Relaxed structures from a DFT study of an O vacancy near the interface of amorphous Al2O3 on amorphous InGaZn4O7

They can include metastable forms and reference structures, such as a clean host or a free molecule. Learned potentials proposed many of the starting structures, and made any amorphous part.

A reaction's end (Al52Ga11H2In11O154Zn44), relaxed in r2SCAN:
274
Lattice="11 0 0 0 11 0 0 0 25.5228" pbc="T T T"
Al 3.61 1.355 0.05
Zn 3.554 4.379 0.072
Zn 0.54 1.321 0.246
O 5.498 3.865 0.157
O 8.565 7.754 0.173
Al 10.676 4.561 0.36
Zn 2.22 6.996 0.447
Zn 5.082 8.638 0.418
Ga 6.628 0.495 0.523
Zn 10.505 7.892 0.485
O 6.998 9.727 0.597
In 7.557 5.793 0.691
O 3.203 8.865 0.806
Zn 8.607 2.291 1.446
O 2.986 5.589 1.444
O 6 7.192 1.423
O 3.936 1.875 1.701
O 10.401 1.53 1.833
O 6.856 1.359 2.124
O 7.727 3.957 2.058
O 10.848 4.446 2.14
O 0.886 7.588 2.074
In 7.745 8.425 2.142
In 5.675 3.173 2.291
Zn 4.47 6.488 2.393
O 8.66 6.55 2.521
Zn 1.35 5.659 2.602
Zn 2.378 8.886 2.671
Zn 10.724 10.873 2.803
O 9.555 9.322 2.964
O 1.68 10.671 3.018
Ga 3.059 0.941 3.065
Zn 0.328 2.751 3.178
O 4.878 4.847 3.336
Zn 10.526 7.668 3.533
In 8.934 4.79 3.629
O 3.816 7.886 3.619
O 6.977 9.562 3.678
Zn 6.354 0.563 3.825
O 2.15 2.406 3.82
O 4.434 10.934 3.761
O 5.406 2.441 4.448
Zn 5.238 8.992 4.437
O 1.941 5.458 4.458
Ga 8.689 10.002 4.622
O 10.178 3.335 4.704
In 3.414 3.839 4.698
O 10.323 0.144 4.79
Zn 5.753 5.78 4.821
O 0.991 8.393 4.804
O 9.94 6.341 4.999
Zn 2.638 7.259 5.079
Zn 1.109 10.35 5.18
O 7.698 0.44 5.338
O 7.565 5.008 5.267
Zn 4.417 0.683 5.616
O 6.395 7.411 5.551
Zn 9.445 1.611 5.835
In 0.349 4.832 5.766
Ga 8.173 6.873 5.888
O 8.95 8.677 5.885
O 2.559 0.328 6.095
O 4.685 4.686 6.089
In 6.473 3.274 6.165
O 5.04 9.811 6.215
O 1.901 3.608 6.643
In 10.838 8.034 6.568
Zn 1.513 1.703 6.804
O 3.347 7.726 6.807
Zn 6.686 10.78 6.893
O 5.501 1.467 7.107
O 8.221 2.466 7.122
Zn 5.415 8.14 7.198
Zn 3.018 9.666 7.27
O 0.607 6.24 7.419
O 0.933 9.571 7.39
O 10.768 1.511 7.533
O 8.692 6.82 7.726
Zn 4.683 5.12 7.956
Zn 2.385 6.845 8.184
O 6.235 4.013 8.25
Zn 9.725 2.893 8.428
O 6.81 9.59 8.414
Zn 4.236 1.206 8.543
Ga 1.979 3.828 8.502
O 5.596 6.761 8.536
Zn 0.134 10.876 8.541
Zn 6.959 2.256 8.689
Zn 7.289 5.636 8.732
Zn 10.252 5.757 8.841
O 3.901 10.321 8.922
O 2.65 2.188 9
O 3.112 5.145 9.109
In 8.397 8.448 9.121
O 8.802 4.491 9.226
O 0.397 4.036 9.39
O 9.582 10.127 9.632
O 2.374 7.746 9.846
O 5.704 1.357 9.954
Zn 5.72 10.203 10.009
O 8.595 2.034 10.054
O 10.365 7.142 10.24
O 1.196 10.996 10.223
Zn 5.566 7.303 10.377
O 7.539 7.064 10.46
In 2.875 9.636 10.646
Ga 8.539 0.32 10.683
Ga 8.401 3.74 10.883
In 2.153 1.724 10.993
Zn 3.507 5.149 11.044
Ga 1.03 7.282 10.951
O 4.772 8.857 11.231
Zn 0.349 4.379 11.327
Zn 10.84 10.022 11.27
O 7.204 10.297 11.306
Ga 5.45 2.412 11.4
O 6.651 3.828 11.418
O 3.79 3.262 11.683
O 9.539 4.886 11.805
Zn 8.967 6.899 11.785
O 3.404 0.316 11.905
O 4.906 6.141 11.929
O 1.663 5.78 11.98
O 1.135 8.8 12.005
O 0.643 2.625 12.135
O 9.653 0.264 12.185
Zn 6.408 5.283 12.731
Zn 4.78 7.885 12.93
O 9.335 8.454 12.924
Ga 10.144 1.809 13.018
Zn 7.831 9.66 13.007
O 5.626 1.551 13.15
O 8.518 2.717 13.161
Al 4.046 0.595 13.496
Zn 4.16 3.456 13.718
Zn 9.194 4.651 13.723
Al 2.026 6.144 13.732
O 7.935 6.091 13.674
Zn 0.076 8.632 13.657
O 3.062 7.568 13.818
O 6.31 8.319 14.131
Ga 7.004 2.373 14.17
Zn 1.451 2.787 14.157
O 3.149 1.854 14.266
O 6.06 4.051 14.323
O 0.119 1.296 14.428
O 10.77 3.957 14.414
O 2.665 4.629 14.397
O 4.177 10.04 14.428
O 0.574 6.806 14.534
O 7.213 10.635 14.623
O 1.249 9.693 14.844
Al 7.538 7.291 14.927
Al 2.829 8.898 14.94
Al 5.78 9.762 15.257
Al 0.352 0.048 15.56
O 7.721 1.896 15.839
Al 10.571 6.968 15.925
O 9.016 7.904 15.857
Al 8.093 0.205 16.007
Al 5.871 4.77 16.044
O 9.697 10.475 15.978
Al 10.768 3.895 16.13
O 4.308 5.722 16.059
Al 3.146 4.275 16.192
O 4.636 3.248 16.259
O 1.519 3.342 16.313
O 6.849 6.371 16.264
O 9.851 5.469 16.443
O 5.338 0.168 16.587
O 3.033 8.224 16.561
O 6.305 8.887 16.724
O 7.308 4.143 17.003
O 0.871 0.599 17.065
O 0.211 8.186 17.102
Al 9.668 9.095 17.057
Al 4.868 1.771 17.183
O 9.859 2.942 17.228
Al 8.411 5.391 17.529
Al 3.613 6.525 17.517
Al 1.606 2.037 17.556
Al 7.955 2.564 17.55
H 1.086 5.548 17.625
O 7.743 10.942 17.747
Al 6.429 7.485 17.848
O 3.273 1.54 17.95
O 2.986 4.811 17.909
H 0.43 5.692 17.939
Al 1.828 8.59 17.864
Al 6.066 10.244 18.015
O 6.199 2.3 18.275
O 5.086 6.514 18.496
O 7.793 6.649 18.608
O 2.467 7.207 18.688
O 9.463 9.451 18.75
O 2.185 10.024 18.792
O 1.098 2.978 18.95
O 8.806 1.904 19.065
Al 10.197 3.101 19.101
O 9.144 4.592 19.058
O 5.958 8.815 19.109
Al 3.305 0.313 19.241
O 5.067 0.129 19.345
Al 8.931 0.156 19.294
Al 2.514 4.219 19.526
Al 5.76 3.101 19.762
O 3.954 3.146 20.077
O 6.488 4.689 20.085
O 1.14 5.315 20.117
O 0.732 8.414 20.121
Al 10.002 8.491 20.109
Al 8.209 5.623 20.183
Al 5.222 5.916 20.162
O 10.662 0.273 20.273
Al 2.041 6.976 20.393
Al 1.16 10.152 20.431
O 9.376 6.968 20.501
O 3.572 5.59 20.65
Al 5.032 8.639 20.615
O 7.73 10.826 20.578
O 2.436 0.401 20.779
Al 6.08 0.356 20.917
O 10.505 3.048 20.937
O 3.302 8.339 21.011
O 5.874 2.079 21.18
O 5.864 7.164 21.229
Al 0.568 4.355 21.45
Al 10.721 1.448 21.682
O 9.504 9.19 21.657
O 5.282 9.982 21.687
Al 4.202 2.652 21.855
O 2.207 3.741 22.03
O 8.37 5.543 22.044
O 1.835 6.65 22.175
Al 9.027 7.287 22.229
Al 8.389 10.483 22.252
O 0.935 10.061 22.359
O 9.213 1.136 22.526
Al 3.285 5.34 22.548
Al 2.334 0.312 22.591
O 3.938 1.146 22.753
O 4.712 4.101 22.8
Al 2.972 8.074 22.8
O 1.055 1.623 22.912
O 6.819 0.324 22.995
O 10.784 4.801 22.977
O 7.631 7.945 23.028
Al 5.975 7.222 23.134
O 4.21 6.828 23.181
O 10.444 7.495 23.286
O 7.538 3.375 23.392
Al 8.945 4.568 23.364
Al 10.613 9.311 23.412
Al 5.053 10.554 23.417
O 3.243 9.843 23.501
Al 7.881 1.66 23.569
Al 0.822 6.354 23.7
Al 1.639 3.255 23.79
O 8.958 9.956 23.91
Al 6.027 4.211 24.01
O 2.262 5.072 24.087
O 5.742 8.867 24.115
O 6.54 5.869 24.215
O 1.94 7.857 24.269
Al 7.702 8.892 24.588
O 3.038 2.736 24.734
Al 2.113 9.573 25.048
O 5.035 0.413 25.086
O 0.396 3.144 25.112
O 9.068 4.713 25.133
O 0.291 9.535 25.107
O 7.999 1.469 25.286
O 0.328 6.132 25.441
O 2.163 0.335 25.476

A reaction's end (Al52Ga11H2In11O154Zn44), relaxed in r2SCAN:
274
Lattice="11 0 0 0 11 0 0 0 25.5228" pbc="T T T"
O 2.166 0.318 0.009
Zn 3.557 4.389 0.044
Al 3.609 1.35 0.057
Zn 0.547 1.328 0.219
O 5.505 3.879 0.17
O 8.561 7.76 0.173
Al 10.676 4.577 0.347
Zn 2.25 6.961 0.367
Zn 10.517 7.904 0.442
Zn 5.084 8.636 0.377
Ga 6.64 0.505 0.506
O 7.001 9.735 0.579
In 7.562 5.82 0.66
O 3.201 8.837 0.788
Zn 8.618 2.301 1.434
O 2.99 5.599 1.443
O 6.008 7.2 1.43
O 3.949 1.869 1.715
O 10.423 1.554 1.851
O 6.869 1.364 2.12
O 7.76 3.983 2.066
O 10.851 4.47 2.139
O 0.867 7.601 2.094
In 7.748 8.456 2.121
In 5.699 3.194 2.275
Zn 4.462 6.517 2.386
Zn 1.351 5.7 2.584
O 8.692 6.601 2.566
Zn 2.361 8.892 2.63
Zn 10.731 10.894 2.819
O 9.543 9.366 2.964
Ga 3.053 0.947 3.066
O 1.68 10.672 3.055
Zn 0.339 2.78 3.174
O 4.874 4.876 3.33
Zn 10.485 7.682 3.536
In 8.949 4.819 3.641
O 3.797 7.905 3.626
O 6.954 9.579 3.661
Zn 6.323 0.615 3.85
O 2.165 2.43 3.818
O 4.413 10.977 3.828
O 5.492 2.506 4.393
Zn 5.261 8.958 4.448
O 1.954 5.457 4.45
Ga 8.653 10.011 4.612
O 10.209 3.367 4.714
In 3.435 3.842 4.674
O 10.294 0.16 4.811
Zn 5.747 5.752 4.839
O 0.932 8.371 4.854
O 9.959 6.301 5.044
Zn 2.612 7.294 5.082
Zn 1.034 10.318 5.244
O 7.571 5.01 5.28
O 7.675 0.434 5.363
O 6.366 7.383 5.575
Zn 4.33 0.545 5.699
In 0.386 4.823 5.76
O 8.932 8.637 5.809
Zn 9.454 1.569 5.925
Ga 8.141 6.859 5.923
O 4.658 4.658 6.103
O 2.475 0.258 6.18
In 6.471 3.239 6.179
O 5.065 9.758 6.219
In 10.765 7.954 6.611
O 1.847 3.584 6.676
O 3.288 7.715 6.834
Zn 6.665 10.782 6.92
Zn 1.548 1.654 7.026
O 5.431 1.457 7.053
O 8.231 2.474 7.144
Zn 5.39 8.146 7.25
O 0.596 6.172 7.432
O 0.808 9.519 7.437
Zn 2.879 9.6 7.384
O 10.74 1.482 7.61
O 8.756 6.882 7.745
Zn 4.7 5.111 7.986
O 6.27 4.032 8.215
Zn 2.371 6.792 8.226
O 6.792 9.586 8.429
Zn 9.742 2.872 8.544
Ga 1.991 3.834 8.539
O 5.618 6.749 8.542
Zn 4.257 1.18 8.577
Zn 0.096 10.835 8.652
Zn 7.019 2.335 8.771
Zn 7.322 5.624 8.844
O 2.594 2.123 8.917
Zn 10.266 5.731 8.945
O 3.87 10.296 8.924
O 3.138 5.124 9.14
In 8.382 8.485 9.205
O 8.816 4.469 9.332
O 0.414 4.034 9.426
O 9.558 10.133 9.693
O 2.343 7.74 9.844
O 5.729 1.369 9.925
O 8.582 2.039 10.08
Zn 5.712 10.204 10.062
O 10.414 7.156 10.256
O 1.176 10.968 10.291
Zn 5.55 7.27 10.398
O 7.549 7.046 10.455
In 2.86 9.604 10.688
Ga 8.563 0.35 10.779
In 2.174 1.696 11.005
Ga 1.062 7.282 11.046
Ga 8.45 3.692 11.075
Zn 3.464 5.114 11.206
O 4.778 8.83 11.24
O 6.632 3.876 11.345
O 7.219 10.283 11.316
Ga 5.443 2.447 11.372
Zn 0.408 4.42 11.411
Zn 10.8 10.01 11.47
O 3.754 3.193 11.553
O 3.534 0.307 11.795
Zn 8.996 6.916 11.804
O 9.601 4.935 11.866
O 4.932 6.138 11.933
O 1.704 5.796 12.043
O 0.707 2.656 12.101
O 1.209 8.813 12.058
O 9.697 0.409 12.214
Zn 6.441 5.289 12.741
O 9.453 8.615 12.709
O 8.523 2.749 12.98
Zn 4.784 7.855 12.979
Zn 7.818 9.604 13.03
O 5.682 1.581 13.103
Ga 10.224 1.959 13.115
Al 4.14 0.519 13.41
O 7.965 6.202 13.59
Zn 0.091 8.534 13.732
Zn 4.301 3.272 13.931
Zn 9.361 4.902 13.864
O 3.064 7.535 13.862
Al 2.045 6.085 13.98
Ga 7.113 2.382 14.114
O 6.381 8.318 14.122
O 3.207 1.684 14.226
Zn 1.558 2.705 14.204
O 2.774 4.465 14.203
O 0.294 1.15 14.299
O 6.187 4.043 14.303
O 4.248 9.976 14.34
O 10.709 3.724 14.407
O 0.375 6.688 14.395
O 7.235 10.652 14.601
O 1.28 9.612 14.887
Al 7.599 7.282 14.968
Al 2.885 8.894 14.953
Al 5.815 9.762 15.247
Al 0.403 0.008 15.541
O 7.833 1.905 15.77
O 9.095 7.869 15.832
H 2.185 6.021 15.88
O 9.735 10.453 15.944
Al 8.147 0.199 15.978
Al 5.882 4.725 16.021
O 4.421 5.71 16.007
Al 10.697 6.708 16.048
O 4.595 3.229 16.123
Al 3.064 4.416 16.106
O 9.465 5.382 16.084
O 1.578 3.285 16.222
Al 10.824 4.02 16.16
O 6.887 6.347 16.274
O 5.339 0.162 16.535
O 3.175 8.342 16.594
O 6.356 8.895 16.702
H 0.537 5.451 16.896
O 7.22 4.088 17.038
Al 9.751 9.037 16.993
O 0.88 0.582 17.05
Al 4.838 1.778 17.101
O 0.272 8.128 17.084
O 9.915 2.976 17.209
Al 8.281 5.414 17.424
Al 3.554 6.502 17.406
Al 1.614 2.041 17.492
Al 7.986 2.555 17.519
O 7.748 10.991 17.715
Al 6.397 7.504 17.839
Al 1.873 8.588 17.815
O 3.275 1.526 17.911
O 3.082 4.754 17.889
Al 6.079 10.263 17.974
O 6.159 2.255 18.234
O 5.02 6.582 18.463
O 7.741 6.644 18.599
O 2.418 7.165 18.624
O 9.485 9.451 18.687
O 2.169 10.009 18.793
O 1.114 2.97 18.904
O 8.831 1.914 19.033
Al 10.211 3.144 19.039
O 9.123 4.616 18.976
O 5.991 8.846 19.094
Al 8.948 0.16 19.243
Al 3.287 0.315 19.204
O 5.045 0.107 19.313
Al 2.498 4.2 19.441
Al 5.725 3.093 19.705
O 6.449 4.685 20.044
O 3.926 3.129 20.078
O 1.136 5.295 20.071
Al 8.196 5.624 20.117
Al 5.195 5.93 20.098
O 0.723 8.398 20.147
Al 9.998 8.492 20.064
O 10.663 0.259 20.265
Al 2.026 6.954 20.336
Al 1.163 10.134 20.408
O 9.357 6.973 20.465
O 7.741 10.848 20.548
O 3.567 5.592 20.644
Al 5.033 8.651 20.577
O 2.435 0.399 20.762
Al 6.072 0.352 20.831
O 10.513 3.06 20.901
O 3.302 8.345 20.979
O 5.871 2.068 21.14
O 5.849 7.166 21.201
Al 0.575 4.36 21.421
Al 10.722 1.459 21.643
O 9.492 9.185 21.632
O 5.299 9.994 21.665
Al 4.218 2.645 21.829
O 8.365 5.536 22.01
O 2.191 3.752 22.052
O 1.826 6.64 22.146
Al 9.018 7.287 22.186
Al 8.392 10.5 22.219
O 0.947 10.05 22.354
O 9.222 1.147 22.514
Al 3.28 5.34 22.514
Al 2.334 0.314 22.56
O 3.936 1.154 22.757
O 4.704 4.086 22.812
Al 2.962 8.077 22.753
O 1.049 1.617 22.91
O 6.833 0.325 23.019
O 10.786 4.801 22.965
O 7.63 7.922 23.02
Al 5.965 7.22 23.092
O 4.2 6.835 23.17
Al 8.947 4.578 23.334
O 10.427 7.491 23.272
O 7.542 3.379 23.402
Al 10.608 9.308 23.372
Al 5.063 10.579 23.387
O 3.249 9.852 23.494
Al 7.895 1.662 23.561
Al 0.811 6.356 23.662
Al 1.632 3.257 23.775
O 8.96 9.953 23.886
Al 6.027 4.212 24.001
O 2.27 5.089 24.096
O 5.75 8.872 24.096
O 6.521 5.875 24.216
O 1.93 7.866 24.234
Al 7.698 8.895 24.553
O 3.006 2.732 24.766
Al 2.114 9.572 25.018
O 5.038 0.422 25.088
O 0.382 3.15 25.11
O 9.069 4.737 25.121
O 0.288 9.541 25.088
O 8.024 1.478 25.288
O 0.336 6.145 25.432

A reaction's end (Al52Ga11H2In11O154Zn44), relaxed in r2SCAN:
274
Lattice="11 0 0 0 11 0 0 0 25.5228" pbc="T T T"
Al 3.609 1.355 0.05
Zn 3.553 4.379 0.072
Zn 0.539 1.321 0.247
O 5.498 3.865 0.157
O 8.564 7.754 0.174
Al 10.676 4.561 0.36
Zn 2.219 6.997 0.448
Zn 5.082 8.638 0.419
Ga 6.628 0.495 0.523
Zn 10.505 7.892 0.484
O 6.997 9.727 0.598
In 7.556 5.793 0.691
O 3.202 8.865 0.807
Zn 8.607 2.291 1.446
O 2.986 5.588 1.444
O 6 7.192 1.423
O 3.935 1.876 1.701
O 10.401 1.53 1.834
O 6.855 1.36 2.124
O 7.726 3.957 2.058
O 10.848 4.446 2.14
O 0.886 7.588 2.073
In 7.745 8.425 2.142
In 5.674 3.173 2.291
Zn 4.47 6.487 2.393
O 8.661 6.55 2.521
Zn 1.349 5.658 2.602
Zn 2.377 8.886 2.672
Zn 10.725 10.873 2.804
O 9.555 9.322 2.965
O 1.68 10.671 3.018
Ga 3.058 0.94 3.065
Zn 0.328 2.751 3.178
O 4.878 4.847 3.336
Zn 10.526 7.667 3.532
In 8.934 4.79 3.629
O 3.816 7.885 3.619
O 6.977 9.56 3.678
Zn 6.355 0.561 3.824
O 2.15 2.407 3.819
O 4.435 10.932 3.759
Zn 5.236 8.992 4.436
O 5.402 2.439 4.451
O 1.94 5.457 4.458
Ga 8.689 10.001 4.623
O 10.178 3.335 4.704
In 3.414 3.839 4.699
O 10.323 0.144 4.791
Zn 5.753 5.781 4.821
O 0.992 8.393 4.803
O 9.94 6.341 4.999
Zn 2.638 7.259 5.079
Zn 1.109 10.35 5.184
O 7.698 0.44 5.337
O 7.564 5.007 5.266
Zn 4.42 0.688 5.613
O 6.395 7.412 5.551
Zn 9.445 1.612 5.835
In 0.349 4.832 5.766
Ga 8.174 6.873 5.888
O 8.951 8.677 5.886
O 2.562 0.332 6.093
O 4.685 4.686 6.089
In 6.474 3.275 6.165
O 5.039 9.812 6.215
O 1.901 3.609 6.643
In 10.84 8.034 6.567
Zn 1.515 1.704 6.806
O 3.348 7.726 6.807
Zn 6.686 10.78 6.892
O 5.503 1.467 7.109
O 8.222 2.467 7.121
Zn 5.417 8.14 7.198
Zn 3.023 9.668 7.266
O 0.607 6.241 7.419
O 0.934 9.575 7.383
O 10.769 1.513 7.533
O 8.692 6.819 7.726
Zn 4.683 5.12 7.956
Zn 2.385 6.846 8.184
O 6.236 4.013 8.251
Zn 9.725 2.893 8.428
O 6.81 9.589 8.413
Zn 4.236 1.206 8.543
Ga 1.98 3.829 8.502
O 5.596 6.761 8.536
Zn 0.135 10.876 8.539
Zn 6.959 2.255 8.689
Zn 7.289 5.635 8.732
Zn 10.252 5.757 8.841
O 3.902 10.321 8.922
O 2.65 2.188 8.999
O 3.112 5.146 9.11
In 8.397 8.447 9.121
O 8.802 4.49 9.226
O 0.397 4.037 9.39
O 9.583 10.127 9.63
O 2.372 7.747 9.846
O 5.705 1.357 9.955
Zn 5.72 10.202 10.008
O 8.595 2.033 10.054
O 10.364 7.142 10.241
O 1.197 10.996 10.22
Zn 5.566 7.303 10.378
O 7.539 7.063 10.46
In 2.875 9.636 10.645
Ga 8.539 0.319 10.682
Ga 8.401 3.739 10.883
In 2.153 1.724 10.992
Zn 3.507 5.149 11.044
Ga 1.029 7.282 10.951
O 4.772 8.856 11.231
Zn 0.349 4.378 11.328
Zn 10.842 10.023 11.267
O 7.206 10.294 11.304
Ga 5.45 2.412 11.4
O 6.651 3.827 11.419
O 3.79 3.262 11.682
O 9.539 4.885 11.805
Zn 8.966 6.899 11.786
O 3.403 0.316 11.905
O 4.906 6.141 11.929
O 1.663 5.781 11.98
O 1.133 8.8 12.005
O 0.642 2.624 12.134
O 9.653 0.261 12.184
Zn 6.408 5.282 12.731
Zn 4.78 7.884 12.93
O 9.331 8.45 12.931
Ga 10.143 1.807 13.016
Zn 7.83 9.66 13.006
O 5.626 1.55 13.15
O 8.518 2.715 13.161
Al 4.045 0.595 13.496
Zn 4.16 3.456 13.718
Zn 9.194 4.649 13.723
Al 2.025 6.144 13.733
O 7.934 6.089 13.675
Zn 0.074 8.633 13.657
O 3.061 7.568 13.817
O 6.31 8.318 14.131
Ga 7.004 2.372 14.171
Zn 1.45 2.786 14.157
O 3.148 1.854 14.265
O 6.059 4.05 14.323
O 0.118 1.296 14.428
O 10.771 3.959 14.414
O 2.665 4.629 14.397
O 4.176 10.04 14.428
O 0.574 6.806 14.535
O 7.213 10.635 14.624
O 1.248 9.694 14.843
Al 7.539 7.291 14.926
Al 2.827 8.898 14.939
Al 5.779 9.762 15.257
Al 0.351 0.049 15.56
O 7.721 1.896 15.84
Al 10.571 6.968 15.925
O 9.016 7.904 15.859
Al 8.092 0.205 16.007
Al 5.872 4.77 16.044
O 9.697 10.476 15.979
Al 10.769 3.896 16.131
O 4.309 5.722 16.059
Al 3.147 4.275 16.192
O 4.635 3.248 16.26
O 1.52 3.342 16.313
O 6.851 6.371 16.264
O 9.852 5.47 16.444
O 5.338 0.168 16.588
O 3.032 8.224 16.56
O 6.302 8.887 16.724
O 7.308 4.143 17.003
O 0.872 0.599 17.064
O 0.211 8.187 17.102
Al 9.667 9.096 17.058
Al 4.869 1.771 17.183
O 9.859 2.943 17.228
Al 8.41 5.393 17.528
Al 3.613 6.525 17.517
Al 1.606 2.037 17.556
Al 7.956 2.564 17.55
H 1.085 5.547 17.622
O 7.743 10.94 17.747
Al 6.429 7.485 17.848
O 2.986 4.811 17.909
H 0.434 5.701 17.941
Al 1.828 8.59 17.863
O 3.273 1.54 17.95
Al 6.066 10.243 18.015
O 6.2 2.3 18.275
O 5.086 6.514 18.496
O 7.793 6.649 18.608
O 2.468 7.208 18.688
O 9.463 9.451 18.75
O 2.184 10.025 18.792
O 1.098 2.979 18.95
O 8.807 1.904 19.064
Al 10.197 3.101 19.1
O 9.143 4.592 19.058
O 5.958 8.815 19.11
Al 3.305 0.313 19.241
O 5.067 0.129 19.345
Al 8.931 0.155 19.294
Al 2.514 4.22 19.526
Al 5.76 3.101 19.763
O 3.954 3.146 20.077
O 6.488 4.689 20.086
O 1.139 5.315 20.117
O 0.732 8.414 20.122
Al 10.002 8.491 20.11
Al 8.209 5.623 20.183
Al 5.221 5.916 20.162
O 10.661 0.273 20.273
Al 2.041 6.976 20.393
Al 1.159 10.152 20.431
O 9.376 6.968 20.502
O 3.571 5.59 20.65
Al 5.031 8.639 20.616
O 7.73 10.827 20.578
O 2.436 0.401 20.78
Al 6.079 0.356 20.917
O 10.505 3.049 20.936
O 3.302 8.34 21.012
O 5.873 2.079 21.181
O 5.864 7.164 21.229
Al 0.568 4.355 21.45
Al 10.72 1.448 21.682
O 9.503 9.19 21.658
O 5.282 9.982 21.688
Al 4.202 2.652 21.855
O 2.207 3.741 22.03
O 8.37 5.543 22.044
O 1.835 6.65 22.175
Al 9.027 7.287 22.229
Al 8.389 10.484 22.252
O 0.935 10.061 22.359
O 9.213 1.136 22.527
Al 3.284 5.34 22.548
Al 2.333 0.312 22.592
O 3.937 1.146 22.753
O 4.712 4.102 22.8
Al 2.972 8.074 22.8
O 1.055 1.623 22.912
O 6.819 0.324 22.995
O 10.783 4.8 22.977
O 7.63 7.945 23.029
Al 5.974 7.222 23.134
O 4.21 6.828 23.181
O 10.444 7.495 23.286
O 7.538 3.374 23.392
Al 8.945 4.568 23.364
Al 10.612 9.311 23.412
Al 5.053 10.554 23.418
O 3.243 9.843 23.502
Al 7.881 1.66 23.57
Al 0.822 6.354 23.7
Al 1.638 3.255 23.79
O 8.958 9.956 23.911
Al 6.027 4.211 24.01
O 2.262 5.072 24.087
O 5.742 8.867 24.116
O 6.54 5.869 24.216
O 1.94 7.857 24.269
Al 7.702 8.892 24.588
O 3.037 2.736 24.734
Al 2.112 9.573 25.048
O 5.034 0.413 25.086
O 0.395 3.144 25.112
O 9.068 4.712 25.133
O 0.291 9.535 25.107
O 7.999 1.469 25.287
O 0.328 6.131 25.441
O 2.162 0.335 25.476
